Relaxed structures: Fm-3m Ac(111) on Fm-3m LiCl(100)

7 cells of Ac(111) on 8 of LiCl(100), with [1-21] along [011]; the film is strained by +3.7% and +2.7% in the plane and −1.3% along its normal. The learned potential PET-MAD placed the film on the substrate, for up to three pairs of terminations. DFT then relaxed up to 6 Å on each side of the interface, with the rest of the substrate held and the rest of the film rigid, and the same atoms of each slab alone.

The interface (Ac28Cl64Li64), relaxed in r2SCAN+rVV10:
156
Lattice="-7.1879 0 0 -3.5939 -14.3757 0 0 0 44.8" pbc="T T F"
Cl -7.185 -10.784 7.164
Cl -3.591 -10.784 7.164
Cl -7.185 -7.19 7.164
Cl -3.591 -7.19 7.164
Cl -7.185 -3.596 7.164
Cl -3.591 -3.596 7.164
Cl -7.185 -0.003 7.164
Cl -3.591 -0.003 7.164
Li -8.982 -12.576 7.34
Li -5.388 -12.576 7.34
Li -8.982 -8.982 7.34
Li -5.388 -8.982 7.34
Li -5.388 -5.388 7.34
Li -1.794 -5.388 7.34
Li -5.388 -1.794 7.34
Li -1.794 -1.794 7.34
Li -10.773 -14.37 9.705
Li -7.179 -14.37 9.705
Li -7.179 -10.776 9.705
Li -3.585 -10.776 9.705
Li -7.179 -7.182 9.705
Li -3.585 -7.182 9.705
Li -7.179 -3.588 9.705
Li -3.585 -3.588 9.705
Cl -8.985 -12.581 9.771
Cl -5.391 -12.581 9.771
Cl -8.985 -8.987 9.771
Cl -5.391 -8.987 9.771
Cl -5.391 -5.393 9.771
Cl -1.797 -5.393 9.771
Cl -5.391 -1.799 9.771
Cl -1.797 -1.799 9.771
Li -8.985 -12.579 12.289
Li -5.391 -12.579 12.289
Cl -7.188 -10.782 12.289
Cl -3.594 -10.782 12.289
Li -8.985 -8.985 12.289
Li -5.391 -8.985 12.289
Cl -7.188 -7.188 12.289
Cl -3.594 -7.188 12.289
Li -5.391 -5.391 12.289
Li -1.797 -5.391 12.289
Cl -7.188 -3.594 12.289
Cl -3.594 -3.594 12.289
Li -5.391 -1.797 12.289
Li -1.797 -1.797 12.289
Cl -3.594 0 12.289
Cl 0 0 12.289
Cl -8.985 -12.579 14.83
Cl -5.391 -12.579 14.83
Li -7.188 -10.782 14.83
Li -3.594 -10.782 14.83
Cl -8.985 -8.985 14.83
Cl -5.391 -8.985 14.83
Li -7.188 -7.188 14.83
Li -3.594 -7.188 14.83
Cl -5.391 -5.391 14.83
Cl -1.797 -5.391 14.83
Li -7.188 -3.594 14.83
Li -3.594 -3.594 14.83
Cl -5.391 -1.797 14.83
Cl -1.797 -1.797 14.83
Li -3.594 0 14.83
Li 0 0 14.83
Li -8.985 -12.579 17.372
Li -5.391 -12.579 17.372
Cl -7.188 -10.782 17.372
Cl -3.594 -10.782 17.372
Li -8.985 -8.985 17.372
Li -5.391 -8.985 17.372
Cl -7.188 -7.188 17.372
Cl -3.594 -7.188 17.372
Li -5.391 -5.391 17.372
Li -1.797 -5.391 17.372
Cl -7.188 -3.594 17.372
Cl -3.594 -3.594 17.372
Li -5.391 -1.797 17.372
Li -1.797 -1.797 17.372
Cl -3.594 0 17.372
Cl 0 0 17.372
Cl -8.985 -12.579 19.913
Cl -5.391 -12.579 19.913
Li -7.188 -10.782 19.913
Li -3.594 -10.782 19.913
Cl -8.985 -8.985 19.913
Cl -5.391 -8.985 19.913
Li -7.188 -7.188 19.913
Li -3.594 -7.188 19.913
Cl -5.391 -5.391 19.913
Cl -1.797 -5.391 19.913
Li -7.188 -3.594 19.913
Li -3.594 -3.594 19.913
Cl -5.391 -1.797 19.913
Cl -1.797 -1.797 19.913
Li -3.594 0 19.913
Li 0 0 19.913
Cl -10.778 -14.37 22.435
Li -5.407 -12.57 22.436
Cl -3.591 -10.783 22.447
Li -5.398 -8.969 22.439
Cl -7.182 -7.189 22.448
Cl -3.594 -7.19 22.432
Li -5.387 -5.362 22.442
Li -1.788 -5.408 22.447
Cl -7.183 -3.595 22.431
Cl -3.593 -3.598 22.434
Li -1.799 -1.821 22.432
Li -8.979 -12.583 22.486
Cl -7.183 -10.787 22.466
Li -8.969 -8.993 22.489
Li -5.38 -1.793 22.468
Cl -3.588 -0.001 22.454
Li -3.619 -10.783 24.921
Li -3.603 -7.197 24.908
Li -0.023 -0.005 24.894
Cl -5.378 -12.594 24.979
Li -7.144 -10.755 25.03
Cl -8.994 -9.021 25.044
Cl -5.383 -8.928 24.971
Li -7.135 -7.144 24.977
Cl -1.794 -5.461 24.984
Cl -5.384 -5.32 24.983
Li -7.191 -3.575 24.952
Li -3.576 -3.617 24.996
Cl -1.784 -1.861 24.958
Cl -5.394 -1.75 25.011
Li -3.545 -0.031 24.991
Cl -8.991 -12.58 25.071
Ac -5.541 -12.636 28.203
Ac -5.542 -8.651 28.227
Ac -1.875 -6.384 28.238
Ac -1.937 -2.299 28.237
Ac -9.069 -10.577 28.27
Ac -5.5 -4.568 28.259
Ac -5.45 -0.405 28.251
Ac -7.846 -12.62 31.421
Ac -7.837 -8.506 31.428
Ac -4.233 -2.396 31.449
Ac -0.661 -0.297 31.449
Ac -4.256 -10.605 31.471
Ac -4.227 -6.518 31.452
Ac -7.832 -4.385 31.452
Ac -10.293 -12.763 34.749
Ac -6.699 -10.709 34.749
Ac -3.105 -8.655 34.749
Ac -6.699 -6.602 34.749
Ac -3.105 -4.548 34.749
Ac -6.699 -2.494 34.749
Ac -3.105 -0.441 34.749
Ac -5.492 -12.746 37.804
Ac -9.086 -10.693 37.804
Ac -5.492 -8.639 37.804
Ac -1.898 -6.585 37.804
Ac -5.492 -4.532 37.804
Ac -1.898 -2.478 37.804
Ac -5.492 -0.424 37.804

The strained slab of Fm-3m Ac(111) alone (Ac28), relaxed in r2SCAN+rVV10:
28
Lattice="-7.1879 0 0 -3.5939 -14.3757 0 0 0 22.4" pbc="T T F"
Ac -5.417 -12.625 6.353
Ac -9.01 -10.571 6.353
Ac -5.416 -8.518 6.353
Ac -1.824 -6.464 6.354
Ac -5.416 -4.41 6.353
Ac -1.823 -2.357 6.353
Ac -5.417 -0.302 6.353
Ac -7.76 -12.595 9.461
Ac -4.164 -10.54 9.46
Ac -7.757 -8.489 9.461
Ac -4.166 -6.435 9.461
Ac -7.759 -4.379 9.46
Ac -4.163 -2.326 9.46
Ac -0.57 -0.274 9.461
Ac -10.054 -12.667 12.796
Ac -6.46 -10.614 12.796
Ac -2.866 -8.56 12.796
Ac -6.46 -6.506 12.796
Ac -2.866 -4.453 12.796
Ac -6.46 -2.399 12.796
Ac -2.866 -0.345 12.796
Ac -5.253 -12.651 15.851
Ac -8.847 -10.597 15.851
Ac -5.253 -8.544 15.851
Ac -1.659 -6.49 15.851
Ac -5.253 -4.436 15.851
Ac -1.659 -2.383 15.851
Ac -5.253 -0.329 15.851
